Relaxed structures from a DFT study of these cases:
- the reaction Mo(CO)6 → Mo(CO)5* + CO on AlN(0001), with NH2 on three in four of the top Al atoms and NH3 on the rest
- Mo(CO)6 adsorbed on AlN(0001), with NH2 on three in four of the top Al atoms and NH3 on the rest

They can include metastable forms and reference structures, such as a clean host or a free molecule. Learned potentials proposed many of the starting structures, and made any amorphous part.

A slab (Al48C6H36MoN60O6), relaxed in r2SCAN+rVV10 with the first 57 atoms held:
157
Lattice="10.7517 0 0 -5.3759 9.3113 0 0 0 32.5" pbc="T T F"
H 1.787 0.009 6
H -0.886 1.552 6
H 1.786 3.095 6
H 7.163 3.113 6
H 4.49 4.656 6
H 1.787 6.216 6
H 7.163 6.199 6
H -0.885 7.759 6
H 1.787 9.303 6
N 7.169 0.002 7.022
N 4.48 1.552 7.023
N 9.854 1.552 7.022
N 1.793 3.106 7.022
N 7.169 3.103 7.022
N -0.896 4.656 7.023
N 4.478 4.656 7.022
N -3.583 6.209 7.023
N 1.793 6.206 7.022
N -0.897 7.76 7.023
N 4.48 7.759 7.023
N -3.583 9.31 7.023
Al 3.621 0.063 7.587
Al 0.896 1.552 7.617
Al 6.199 1.552 7.587
Al 3.62 3.04 7.587
Al -1.755 3.167 7.587
Al 0.823 4.656 7.587
Al 6.272 4.656 7.617
Al -1.755 6.144 7.587
Al 3.62 6.271 7.587
Al 0.896 7.76 7.617
Al 6.199 7.759 7.587
Al 3.621 9.248 7.587
N 3.584 0 9.482
N 8.96 0 9.482
N 0.896 1.552 9.482
N 6.272 1.552 9.482
N -1.792 3.104 9.482
N 3.584 3.104 9.482
N 0.896 4.656 9.482
N 6.272 4.656 9.482
N -1.792 6.208 9.482
N 3.584 6.208 9.482
N -4.48 7.759 9.482
N 0.896 7.759 9.482
Al 1.792 0 10.07
Al 7.168 0 10.07
Al -0.896 1.552 10.07
Al 4.48 1.552 10.07
Al 1.792 3.104 10.07
Al 7.168 3.104 10.07
Al -0.896 4.656 10.07
Al 4.48 4.656 10.07
Al -3.584 6.208 10.07
Al 1.792 6.208 10.07
Al -0.896 7.759 10.07
Al 4.48 7.759 10.07
N -0.89 1.55 11.948
N 1.789 3.098 11.947
N 7.166 3.109 11.948
N 4.486 4.656 11.947
N 1.789 6.213 11.947
N 1.788 9.308 11.948
N 1.793 0.003 11.954
N 4.48 1.55 11.957
N -0.897 4.656 11.956
N 7.165 6.207 11.953
N -0.894 7.758 11.954
N 4.482 7.761 11.957
Al 8.954 0.005 12.559
Al 0.896 1.55 12.584
Al 6.278 1.554 12.559
Al 3.581 3.109 12.555
Al 8.958 3.097 12.558
Al 0.902 4.656 12.556
Al 6.273 4.657 12.583
Al -1.797 6.21 12.569
Al 3.581 6.203 12.555
Al -4.474 7.762 12.57
Al 0.895 7.76 12.583
Al -1.793 9.306 12.572
N 8.948 0.004 14.438
N 6.28 1.56 14.439
N 3.581 3.112 14.431
N 8.961 3.092 14.436
N 0.903 4.656 14.432
N 3.58 6.203 14.431
N 0.897 1.548 14.464
N 6.275 4.658 14.463
N -1.799 6.203 14.457
N -4.479 7.768 14.458
N 0.894 7.761 14.463
N -1.785 9.307 14.462
Al 4.484 1.565 14.976
Al -0.889 4.645 14.973
Al 4.469 7.759 14.972
Al 1.8 0.008 15.095
Al 7.156 0.004 15.073
Al 9.858 1.543 15.073
Al 1.793 3.106 15.071
Al 7.175 3.112 15.073
Al 4.477 4.656 15.069
Al 1.795 6.206 15.071
Al 7.157 6.21 15.09
Al -0.893 7.746 15.086
N 7.052 0.032 16.939
N 1.889 0.096 16.941
N 9.882 1.438 16.933
N 4.54 1.655 16.91
N 1.729 3.107 16.929
N 7.255 3.187 16.935
N -0.86 4.562 16.906
N 4.511 4.606 16.93
N 1.822 6.262 16.935
N 7.029 6.259 16.937
N -0.849 7.612 16.936
N 4.382 7.768 16.905
H 5.38 1.147 17.233
H 1.812 2.136 17.231
H 4.583 2.659 17.18
H -0.017 4.031 17.195
H -1.724 4.084 17.218
H 5.309 5.17 17.227
H 0.927 6.665 17.221
H 3.499 7.305 17.19
H 4.404 8.751 17.226
H 3.696 1.243 17.308
H -0.05 1.885 17.329
H 6.463 3.684 17.329
H -0.807 5.505 17.292
H 5.171 7.245 17.289
H 1.659 8.4 17.316
H 7.87 0.441 17.378
H 9.113 1.921 17.385
H 7.209 2.278 17.383
H 2.504 3.566 17.394
H 3.722 5.052 17.384
H 1.82 5.351 17.38
H -3.596 7.159 17.38
H -1.703 7.329 17.396
H -2.771 8.901 17.438
H 1.065 0.165 17.522
H 7.417 5.535 17.526
H -0.408 8.342 17.479
O 4.144 0.1 19.684
O 0.421 5.135 19.722
O 3.383 8.694 19.718
C 0.588 6.094 20.317
C 2.462 8.366 20.308
C -0.463 8.828 20.298
Mo 0.861 7.781 21.46
C 6.503 0.138 22.629
C 2.155 6.727 22.661
C -0.699 7.194 22.657
O 6.648 1.066 23.277
O 2.867 6.138 23.329
O -1.564 6.865 23.325

A slab (Al48C6H36MoN60O6), relaxed in r2SCAN+rVV10 with the first 57 atoms held:
157
Lattice="10.7517 0 0 -5.3759 9.3113 0 0 0 32.5" pbc="T T F"
H 1.787 0.009 6
H -0.886 1.552 6
H 1.786 3.095 6
H 7.163 3.113 6
H 4.49 4.656 6
H 1.787 6.216 6
H 7.163 6.199 6
H -0.885 7.759 6
H 1.787 9.303 6
N 7.169 0.002 7.022
N 4.48 1.552 7.023
N 9.854 1.552 7.022
N 1.793 3.106 7.022
N 7.169 3.103 7.022
N -0.896 4.656 7.023
N 4.478 4.656 7.022
N -3.583 6.209 7.023
N 1.793 6.206 7.022
N -0.897 7.76 7.023
N 4.48 7.759 7.023
N -3.583 9.31 7.023
Al 3.621 0.063 7.587
Al 0.896 1.552 7.617
Al 6.199 1.552 7.587
Al 3.62 3.04 7.587
Al -1.755 3.167 7.587
Al 0.823 4.656 7.587
Al 6.272 4.656 7.617
Al -1.755 6.144 7.587
Al 3.62 6.271 7.587
Al 0.896 7.76 7.617
Al 6.199 7.759 7.587
Al 3.621 9.248 7.587
N 3.584 0 9.482
N 8.96 0 9.482
N 0.896 1.552 9.482
N 6.272 1.552 9.482
N -1.792 3.104 9.482
N 3.584 3.104 9.482
N 0.896 4.656 9.482
N 6.272 4.656 9.482
N -1.792 6.208 9.482
N 3.584 6.208 9.482
N -4.48 7.759 9.482
N 0.896 7.759 9.482
Al 1.792 0 10.07
Al 7.168 0 10.07
Al -0.896 1.552 10.07
Al 4.48 1.552 10.07
Al 1.792 3.104 10.07
Al 7.168 3.104 10.07
Al -0.896 4.656 10.07
Al 4.48 4.656 10.07
Al -3.584 6.208 10.07
Al 1.792 6.208 10.07
Al -0.896 7.759 10.07
Al 4.48 7.759 10.07
N 1.796 0.008 11.949
N -0.891 1.555 11.947
N 1.787 3.102 11.949
N 7.169 3.108 11.947
N 4.48 4.652 11.946
N 7.169 6.203 11.949
N 4.477 1.55 11.958
N -0.895 4.656 11.962
N 1.789 6.216 11.953
N -0.892 7.758 11.951
N 4.483 7.757 11.952
N 1.785 9.306 11.954
Al 8.961 0.005 12.547
Al 0.896 1.553 12.586
Al 6.274 1.558 12.558
Al 3.575 3.106 12.566
Al 8.958 3.098 12.568
Al 0.905 4.657 12.566
Al 6.268 4.654 12.574
Al -1.792 6.214 12.566
Al 3.583 6.2 12.558
Al -4.468 7.764 12.553
Al 0.888 7.758 12.59
Al -1.791 9.303 12.57
N 8.963 -0.001 14.418
N 6.274 1.566 14.436
N 3.569 3.099 14.446
N 0.908 4.668 14.447
N 6.262 4.654 14.444
N 3.586 6.202 14.439
N -4.463 7.771 14.425
N 0.894 1.551 14.461
N -1.789 3.101 14.457
N -1.789 6.218 14.454
N 0.876 7.763 14.487
N -1.78 9.294 14.462
Al 4.49 7.76 14.945
Al 7.176 0.012 15.032
Al 4.484 1.554 14.975
Al -0.889 4.657 14.971
Al 1.796 0.01 15.086
Al 9.856 1.54 15.093
Al 1.776 3.106 15.096
Al 7.172 3.12 15.088
Al 4.479 4.645 15.083
Al 1.804 6.219 15.085
Al 7.154 6.205 15.054
Al -0.909 7.755 15.107
N 1.913 0.148 16.921
N 7.205 0.169 16.874
N -0.81 1.435 16.94
N 4.405 1.555 16.905
N 7.162 3.068 16.924
N 1.646 3.174 16.922
N 4.45 4.483 16.922
N -0.837 4.794 16.905
N 6.987 6.18 16.88
N 1.721 6.264 16.929
O -1.11 7.669 16.909
N 4.585 7.772 16.867
H 7.2 1.184 17.079
H 0.016 5.341 17.144
H 5.442 7.226 17.111
H 3.482 1.125 17.151
H 4.447 2.536 17.216
H 4.68 8.748 17.194
H -0.06 2.021 17.301
H 3.551 4.228 17.316
H -1.653 5.287 17.265
H 6.949 5.253 17.287
H 3.785 7.329 17.311
H 2.656 9.113 17.324
H 1.066 0.45 17.388
H 5.14 1.043 17.379
H 6.326 3.408 17.387
H -0.75 3.888 17.358
H 1.567 4.035 17.439
H 1.385 7.075 17.425
H 9.124 1.576 17.515
H 1.953 2.431 17.534
H 7.947 3.23 17.532
H 4.91 5.145 17.532
H 2.43 5.823 17.498
H -3.178 6.747 17.476
H -3.085 8.695 17.462
H 0.819 8.864 17.838
C -0.98 7.794 18.216
N 0.119 8.437 18.569
O -2.2 4.072 19.628
O 5.403 7.21 19.623
H 0.272 8.578 19.554
C 6.555 7.243 19.668
C -2.203 5.214 19.797
Mo -2.228 7.204 20.143
O 3.024 1.087 20.289
C -2.293 9.254 20.29
C -0.449 6.943 21.125
O 0.467 6.733 21.781
C -2.994 6.924 21.967
O -3.423 6.774 23.022

A slab (Al48C6H36MoN60O6), relaxed in r2SCAN+rVV10 with the first 57 atoms held:
157
Lattice="10.7517 0 0 -5.3759 9.3113 0 0 0 32.5" pbc="T T F"
H 1.787 0.009 6
H -0.886 1.552 6
H 1.786 3.095 6
H 7.163 3.113 6
H 4.49 4.656 6
H 1.787 6.216 6
H 7.163 6.199 6
H -0.885 7.759 6
H 1.787 9.303 6
N 7.169 0.002 7.022
N 4.48 1.552 7.023
N 9.854 1.552 7.022
N 1.793 3.106 7.022
N 7.169 3.103 7.022
N -0.896 4.656 7.023
N 4.478 4.656 7.022
N -3.583 6.209 7.023
N 1.793 6.206 7.022
N -0.897 7.76 7.023
N 4.48 7.759 7.023
N -3.583 9.31 7.023
Al 3.621 0.063 7.587
Al 0.896 1.552 7.617
Al 6.199 1.552 7.587
Al 3.62 3.04 7.587
Al -1.755 3.167 7.587
Al 0.823 4.656 7.587
Al 6.272 4.656 7.617
Al -1.755 6.144 7.587
Al 3.62 6.271 7.587
Al 0.896 7.76 7.617
Al 6.199 7.759 7.587
Al 3.621 9.248 7.587
N 3.584 0 9.482
N 8.96 0 9.482
N 0.896 1.552 9.482
N 6.272 1.552 9.482
N -1.792 3.104 9.482
N 3.584 3.104 9.482
N 0.896 4.656 9.482
N 6.272 4.656 9.482
N -1.792 6.208 9.482
N 3.584 6.208 9.482
N -4.48 7.759 9.482
N 0.896 7.759 9.482
Al 1.792 0 10.07
Al 7.168 0 10.07
Al -0.896 1.552 10.07
Al 4.48 1.552 10.07
Al 1.792 3.104 10.07
Al 7.168 3.104 10.07
Al -0.896 4.656 10.07
Al 4.48 4.656 10.07
Al -3.584 6.208 10.07
Al 1.792 6.208 10.07
Al -0.896 7.759 10.07
Al 4.48 7.759 10.07
N 1.791 0.006 11.945
N 7.162 6.203 11.946
N -0.889 7.757 11.946
N -0.893 1.549 11.951
N 4.481 1.554 11.958
N 1.786 3.103 11.951
N 7.169 3.109 11.951
N -0.895 4.655 11.957
N 4.483 4.652 11.951
N 1.794 6.213 11.951
N 4.478 7.758 11.958
N 1.788 9.309 11.952
Al 8.953 0.003 12.567
Al 0.895 1.553 12.58
Al 6.278 1.556 12.567
Al 3.576 3.107 12.565
Al 8.96 3.097 12.566
Al 0.903 4.662 12.566
Al 6.271 4.655 12.583
Al -1.798 6.212 12.553
Al 3.585 6.199 12.568
Al -4.474 7.762 12.554
Al 0.898 7.759 12.584
Al -1.792 9.304 12.552
N -1.783 3.096 14.45
N 3.564 3.1 14.45
N -1.805 6.212 14.428
N -4.47 7.768 14.43
N -1.789 9.299 14.427
N 0.895 1.552 14.458
N 6.275 1.564 14.451
N 0.901 4.675 14.45
N 6.27 4.655 14.461
N 3.597 6.192 14.454
N 0.899 7.758 14.463
N 3.572 9.307 14.451
Al 4.474 1.545 14.966
Al -0.899 4.665 14.97
Al 4.488 7.758 14.972
Al 1.803 0.005 15.062
Al 7.155 0.005 15.091
Al 9.858 1.538 15.087
Al 1.766 3.11 15.078
Al 7.179 3.113 15.088
Al 4.486 4.631 15.085
Al 1.81 6.223 15.089
Al 7.16 6.213 15.065
Al -0.896 7.749 15.063
N 1.873 0.097 16.929
N 7.005 0.056 16.933
N 9.887 1.386 16.928
N 4.423 1.477 16.898
N 1.572 3.152 16.919
N 7.302 3.217 16.933
N 4.539 4.438 16.928
N -0.938 4.748 16.901
N 7.044 6.231 16.928
N 1.939 6.356 16.932
N -0.86 7.639 16.922
N 4.574 7.743 16.903
H 1.01 0.555 17.224
H 5.213 0.897 17.209
H 3.522 1.033 17.175
H -1.834 4.351 17.212
H 7.069 5.262 17.243
H -0.873 5.751 17.176
H 5.408 7.183 17.182
H 4.683 8.711 17.227
H 4.515 2.434 17.254
H -0.158 4.194 17.267
H 3.703 7.347 17.268
H -0.039 8.145 17.25
H 7.174 0.915 17.434
H 9.065 1.079 17.426
H 7.965 2.625 17.412
H 1.803 4.009 17.401
H 3.679 4.217 17.408
H 2.569 5.744 17.429
H -2.914 6.655 17.394
H -1.629 8.104 17.39
H -3.543 8.505 17.387
H -0.357 2.077 17.465
H 1.888 2.369 17.477
H 6.448 3.302 17.469
H 5.064 5.09 17.495
H 1.112 6.497 17.498
H 1.955 8.575 17.471
O -0.521 9.244 19.736
O -5.177 9.298 19.723
O 2.721 4.002 19.787
C 4.011 0.421 20.328
C 1.054 0.474 20.3
C 2.641 3.016 20.36
Mo 2.539 1.293 21.47
C 1.088 2.153 22.641
C -2.901 8.908 22.63
C 3.985 2.055 22.71
O 0.281 2.629 23.293
O -2.932 7.966 23.273
O 4.786 2.474 23.407

A slab (Al48C6H36MoN60O6), relaxed in r2SCAN+rVV10 with the first 57 atoms held:
157
Lattice="10.7517 0 0 -5.3759 9.3113 0 0 0 32.5" pbc="T T F"
H 1.787 0.009 6
H -0.886 1.552 6
H 1.786 3.095 6
H 7.163 3.113 6
H 4.49 4.656 6
H 1.787 6.216 6
H 7.163 6.199 6
H -0.885 7.759 6
H 1.787 9.303 6
N 7.169 0.002 7.022
N 4.48 1.552 7.023
N 9.854 1.552 7.022
N 1.793 3.106 7.022
N 7.169 3.103 7.022
N -0.896 4.656 7.023
N 4.478 4.656 7.022
N -3.583 6.209 7.023
N 1.793 6.206 7.022
N -0.897 7.76 7.023
N 4.48 7.759 7.023
N -3.583 9.31 7.023
Al 3.621 0.063 7.587
Al 0.896 1.552 7.617
Al 6.199 1.552 7.587
Al 3.62 3.04 7.587
Al -1.755 3.167 7.587
Al 0.823 4.656 7.587
Al 6.272 4.656 7.617
Al -1.755 6.144 7.587
Al 3.62 6.271 7.587
Al 0.896 7.76 7.617
Al 6.199 7.759 7.587
Al 3.621 9.248 7.587
N 3.584 0 9.482
N 8.96 0 9.482
N 0.896 1.552 9.482
N 6.272 1.552 9.482
N -1.792 3.104 9.482
N 3.584 3.104 9.482
N 0.896 4.656 9.482
N 6.272 4.656 9.482
N -1.792 6.208 9.482
N 3.584 6.208 9.482
N -4.48 7.759 9.482
N 0.896 7.759 9.482
Al 1.792 0 10.07
Al 7.168 0 10.07
Al -0.896 1.552 10.07
Al 4.48 1.552 10.07
Al 1.792 3.104 10.07
Al 7.168 3.104 10.07
Al -0.896 4.656 10.07
Al 4.48 4.656 10.07
Al -3.584 6.208 10.07
Al 1.792 6.208 10.07
Al -0.896 7.759 10.07
Al 4.48 7.759 10.07
N 1.791 0.007 11.946
N 7.162 6.203 11.945
N -0.889 7.757 11.946
N -0.893 1.549 11.951
N 4.481 1.554 11.958
N 1.787 3.103 11.951
N 7.168 3.108 11.952
N -0.894 4.654 11.958
N 4.483 4.651 11.951
N 1.794 6.213 11.95
N 4.478 7.759 11.958
N 1.788 9.31 11.952
Al 8.953 0.004 12.567
Al 0.895 1.554 12.582
Al 6.277 1.556 12.568
Al 3.576 3.106 12.567
Al 8.96 3.096 12.566
Al 0.904 4.661 12.565
Al 6.271 4.655 12.582
Al -1.798 6.212 12.552
Al 3.585 6.199 12.566
Al -4.473 7.762 12.553
Al 0.898 7.759 12.582
Al -1.792 9.305 12.553
N -1.783 3.095 14.45
N 0.904 4.675 14.45
N -1.805 6.212 14.427
N -4.47 7.767 14.428
N -1.789 9.298 14.428
N 0.895 1.554 14.46
N 6.274 1.564 14.452
N 3.565 3.098 14.452
N 6.271 4.656 14.462
N 3.598 6.193 14.452
N 0.899 7.758 14.461
N 3.572 9.309 14.451
Al 4.474 1.544 14.973
Al -0.898 4.665 14.963
Al 4.489 7.759 14.967
Al 1.8 0.005 15.061
Al 7.154 0.005 15.09
Al 9.858 1.539 15.09
Al 1.769 3.111 15.085
Al 7.179 3.113 15.089
Al 4.486 4.631 15.082
Al 1.811 6.224 15.087
Al 7.16 6.214 15.066
Al -0.896 7.749 15.061
N 1.872 0.1 16.92
N 7.003 0.06 16.933
N 9.887 1.386 16.935
N 4.416 1.468 16.905
N 1.581 3.167 16.927
N 7.289 3.224 16.932
N 4.54 4.444 16.925
N -0.934 4.749 16.889
N 7.054 6.238 16.935
N 1.949 6.363 16.928
N -0.858 7.638 16.924
N 4.585 7.764 16.896
H 1.023 0.564 17.24
H 5.203 0.886 17.22
H 3.512 1.026 17.179
H -1.83 4.356 17.202
H 7.077 5.265 17.241
H -0.868 5.751 17.167
H 5.421 7.211 17.177
H -0.027 8.136 17.242
H 4.69 8.742 17.199
H 4.51 2.418 17.275
H -0.16 4.192 17.262
H 3.722 7.369 17.277
H 7.17 0.929 17.418
H 9.044 1.119 17.42
H 7.948 2.66 17.447
H 1.792 4.037 17.396
H 3.68 4.206 17.398
H 2.605 5.765 17.412
H -2.883 6.651 17.377
H -1.616 8.128 17.383
H -3.523 8.514 17.392
H -0.36 2.085 17.466
H 1.887 2.397 17.507
H 6.427 3.329 17.453
H 5.045 5.114 17.49
H 1.13 6.489 17.508
H 1.979 8.59 17.471
O 4.752 6.295 19.711
O -1.927 4.009 19.766
O -1.991 8.694 19.844
C -2.441 4.851 20.342
C 5.727 6.302 20.306
C -2.479 7.823 20.395
Mo -3.341 6.301 21.486
C 6.566 4.816 22.619
C -1.7 6.297 22.719
C -4.225 7.707 22.693
O 6.094 3.991 23.251
O -0.789 6.29 23.406
O -4.716 8.482 23.372

A slab (Al48C6H36MoN60O6), relaxed in r2SCAN+rVV10 with the first 57 atoms held:
157
Lattice="10.7517 0 0 -5.3759 9.3113 0 0 0 32.5" pbc="T T F"
H 1.787 0.009 6
H -0.886 1.552 6
H 1.786 3.095 6
H 7.163 3.113 6
H 4.49 4.656 6
H 1.787 6.216 6
H 7.163 6.199 6
H -0.885 7.759 6
H 1.787 9.303 6
N 7.169 0.002 7.022
N 4.48 1.552 7.023
N 9.854 1.552 7.022
N 1.793 3.106 7.022
N 7.169 3.103 7.022
N -0.896 4.656 7.023
N 4.478 4.656 7.022
N -3.583 6.209 7.023
N 1.793 6.206 7.022
N -0.897 7.76 7.023
N 4.48 7.759 7.023
N -3.583 9.31 7.023
Al 3.621 0.063 7.587
Al 0.896 1.552 7.617
Al 6.199 1.552 7.587
Al 3.62 3.04 7.587
Al -1.755 3.167 7.587
Al 0.823 4.656 7.587
Al 6.272 4.656 7.617
Al -1.755 6.144 7.587
Al 3.62 6.271 7.587
Al 0.896 7.76 7.617
Al 6.199 7.759 7.587
Al 3.621 9.248 7.587
N 3.584 0 9.482
N 8.96 0 9.482
N 0.896 1.552 9.482
N 6.272 1.552 9.482
N -1.792 3.104 9.482
N 3.584 3.104 9.482
N 0.896 4.656 9.482
N 6.272 4.656 9.482
N -1.792 6.208 9.482
N 3.584 6.208 9.482
N -4.48 7.759 9.482
N 0.896 7.759 9.482
Al 1.792 0 10.07
Al 7.168 0 10.07
Al -0.896 1.552 10.07
Al 4.48 1.552 10.07
Al 1.792 3.104 10.07
Al 7.168 3.104 10.07
Al -0.896 4.656 10.07
Al 4.48 4.656 10.07
Al -3.584 6.208 10.07
Al 1.792 6.208 10.07
Al -0.896 7.759 10.07
Al 4.48 7.759 10.07
N 1.791 0.007 11.945
N 7.162 6.203 11.945
N -0.889 7.757 11.945
N -0.893 1.549 11.952
N 4.481 1.554 11.958
N 1.787 3.103 11.951
N 7.169 3.108 11.952
N -0.894 4.654 11.958
N 4.483 4.652 11.951
N 1.794 6.213 11.951
N 4.478 7.759 11.958
N 1.788 9.31 11.952
Al 8.953 0.003 12.567
Al 0.895 1.554 12.582
Al 6.278 1.556 12.567
Al 3.576 3.107 12.566
Al 8.96 3.097 12.567
Al 0.903 4.661 12.566
Al 6.271 4.655 12.582
Al -1.798 6.212 12.552
Al 3.585 6.199 12.566
Al -4.473 7.763 12.552
Al 0.898 7.759 12.582
Al -1.793 9.304 12.552
N -1.804 6.212 14.426
N -4.47 7.768 14.426
N -1.79 9.298 14.426
N 0.896 1.553 14.461
N 6.275 1.565 14.452
N -1.782 3.095 14.452
N 3.564 3.1 14.451
N 0.902 4.675 14.451
N 6.271 4.655 14.461
N 3.597 6.193 14.451
N 0.897 7.759 14.461
N 3.571 9.308 14.452
Al 4.473 1.545 14.968
Al -0.898 4.665 14.968
Al 4.489 7.757 14.968
Al 1.801 0.004 15.062
Al 7.153 0.005 15.088
Al 9.859 1.537 15.089
Al 1.769 3.111 15.086
Al 7.179 3.114 15.088
Al 4.486 4.632 15.086
Al 1.81 6.224 15.086
Al 7.16 6.214 15.062
Al -0.897 7.75 15.062
N 1.875 0.095 16.925
N 7.002 0.054 16.935
N 9.893 1.382 16.936
N 4.415 1.462 16.895
N 1.581 3.164 16.926
N 7.297 3.221 16.935
N 4.533 4.443 16.926
N -0.942 4.757 16.895
N 7.044 6.233 16.925
N 1.949 6.361 16.927
N -0.856 7.64 16.925
N 4.59 7.748 16.895
H 1.029 0.565 17.241
H 5.202 0.881 17.209
H 3.512 1.017 17.168
H -1.839 4.367 17.209
H 7.06 5.265 17.242
H -0.876 5.762 17.168
H 5.427 7.188 17.168
H -0.026 8.139 17.242
H 4.701 8.72 17.21
H 4.507 2.407 17.276
H -0.17 4.205 17.277
H 3.726 7.355 17.276
H 7.187 0.917 17.424
H 9.053 1.11 17.425
H 7.951 2.629 17.425
H 1.775 4.036 17.399
H 3.68 4.175 17.398
H 2.605 5.756 17.401
H -2.916 6.655 17.394
H -1.619 8.116 17.393
H -3.532 8.509 17.394
H -0.355 2.089 17.455
H 1.885 2.398 17.511
H 6.431 3.305 17.454
H 5.044 5.09 17.511
H 1.132 6.483 17.51
H 1.986 8.574 17.454
O 5.501 2.424 19.726
O -0.677 3.344 19.726
O 3.227 8.239 19.727
C 6.43 2.109 20.31
C -1.416 2.698 20.31
C 3.026 9.201 20.309
Mo 8.053 1.565 21.447
C 6.804 0.446 22.634
C 9.639 1.037 22.64
C 7.717 3.201 22.643
O -0.233 0.747 23.306
O 7.532 4.107 23.31
O 0.74 9.134 23.296

A slab (Al48C6H36MoN60O6), relaxed in r2SCAN+rVV10 with the first 57 atoms held:
157
Lattice="10.7517 0 0 -5.3759 9.3113 0 0 0 32.5" pbc="T T F"
H 1.787 0.009 6
H -0.886 1.552 6
H 1.786 3.095 6
H 7.163 3.113 6
H 4.49 4.656 6
H 1.787 6.216 6
H 7.163 6.199 6
H -0.885 7.759 6
H 1.787 9.303 6
N 7.169 0.002 7.022
N 4.48 1.552 7.023
N 9.854 1.552 7.022
N 1.793 3.106 7.022
N 7.169 3.103 7.022
N -0.896 4.656 7.023
N 4.478 4.656 7.022
N -3.583 6.209 7.023
N 1.793 6.206 7.022
N -0.897 7.76 7.023
N 4.48 7.759 7.023
N -3.583 9.31 7.023
Al 3.621 0.063 7.587
Al 0.896 1.552 7.617
Al 6.199 1.552 7.587
Al 3.62 3.04 7.587
Al -1.755 3.167 7.587
Al 0.823 4.656 7.587
Al 6.272 4.656 7.617
Al -1.755 6.144 7.587
Al 3.62 6.271 7.587
Al 0.896 7.76 7.617
Al 6.199 7.759 7.587
Al 3.621 9.248 7.587
N 3.584 0 9.482
N 8.96 0 9.482
N 0.896 1.552 9.482
N 6.272 1.552 9.482
N -1.792 3.104 9.482
N 3.584 3.104 9.482
N 0.896 4.656 9.482
N 6.272 4.656 9.482
N -1.792 6.208 9.482
N 3.584 6.208 9.482
N -4.48 7.759 9.482
N 0.896 7.759 9.482
Al 1.792 0 10.07
Al 7.168 0 10.07
Al -0.896 1.552 10.07
Al 4.48 1.552 10.07
Al 1.792 3.104 10.07
Al 7.168 3.104 10.07
Al -0.896 4.656 10.07
Al 4.48 4.656 10.07
Al -3.584 6.208 10.07
Al 1.792 6.208 10.07
Al -0.896 7.759 10.07
Al 4.48 7.759 10.07
N 1.797 0.01 11.95
N -0.89 1.552 11.945
N 7.169 3.108 11.947
N 4.482 4.651 11.947
N 4.475 1.55 11.959
N 1.786 3.104 11.95
N -0.895 4.658 11.962
N 1.79 6.215 11.952
N 7.168 6.204 11.95
N -0.893 7.758 11.951
N 4.484 7.756 11.95
N 1.785 9.304 11.954
Al 8.962 0.002 12.546
Al 0.897 1.555 12.585
Al 6.274 1.557 12.552
Al 3.574 3.107 12.566
Al 8.96 3.097 12.563
Al 0.904 4.661 12.57
Al 6.269 4.655 12.577
Al -1.795 6.214 12.568
Al 3.584 6.2 12.56
Al -4.469 7.766 12.555
Al 0.888 7.754 12.589
Al -1.791 9.302 12.572
N 6.274 1.562 14.428
N -1.785 3.096 14.447
N 3.566 3.1 14.448
N 3.591 6.199 14.438
N -4.463 7.777 14.425
N 3.586 9.306 14.416
N 0.894 1.556 14.462
N 0.905 4.677 14.454
N 6.266 4.653 14.45
N -1.794 6.22 14.458
N 0.875 7.758 14.483
N -1.777 9.293 14.465
Al 7.174 0.005 15.017
Al 4.486 1.555 14.974
Al -0.893 4.661 14.972
Al 4.493 7.759 14.957
Al 1.798 0.014 15.087
Al 9.854 1.535 15.087
Al 1.772 3.111 15.092
Al 7.177 3.112 15.071
Al 4.479 4.644 15.08
Al 1.812 6.224 15.1
Al 7.149 6.213 15.067
Al -0.907 7.753 15.107
N 1.932 0.177 16.921
N 7.185 0.178 16.855
N -0.8 1.414 16.927
N 4.393 1.583 16.899
N 1.593 3.223 16.927
N 7.202 3.197 16.906
N 4.486 4.489 16.923
N -0.964 4.649 16.906
N 6.964 6.226 16.897
N 1.881 6.391 16.923
O -1.08 7.642 16.918
N 4.579 7.765 16.873
H 3.455 1.177 17.137
H 7.2 1.173 17.076
H 5.423 7.202 17.137
H 4.466 2.57 17.193
H -0.218 4.031 17.248
H -1.884 4.273 17.165
H 4.687 8.734 17.206
H -0.101 2.033 17.325
H 7.041 5.289 17.277
H -0.869 5.563 17.339
H 3.73 7.341 17.254
H 2.592 9.056 17.324
H 1.07 0.445 17.38
H 5.098 1.05 17.394
H 6.349 3.465 17.383
H 1.699 4.129 17.363
H 3.603 4.298 17.375
H -3.133 6.784 17.429
H 9.152 1.415 17.539
H 1.935 2.503 17.548
H 5.002 5.158 17.48
H 1.21 6.902 17.474
H -3.049 8.729 17.458
H 7.835 2.797 17.578
H 2.459 5.853 17.55
H 0.79 8.91 17.822
C -0.951 7.779 18.23
N 0.091 8.515 18.567
O 5.748 7.963 19.629
H 0.271 8.639 19.55
O 7.936 3.934 19.677
C -2.522 5.049 19.723
C -3.918 7.605 19.756
Mo -2.027 6.96 20.158
C -0.151 6.231 20.524
O 0.895 5.782 20.671
C -1.701 8.806 20.991
O 3.793 0.498 21.531
C -2.636 6.437 21.988
O -2.967 6.14 23.047
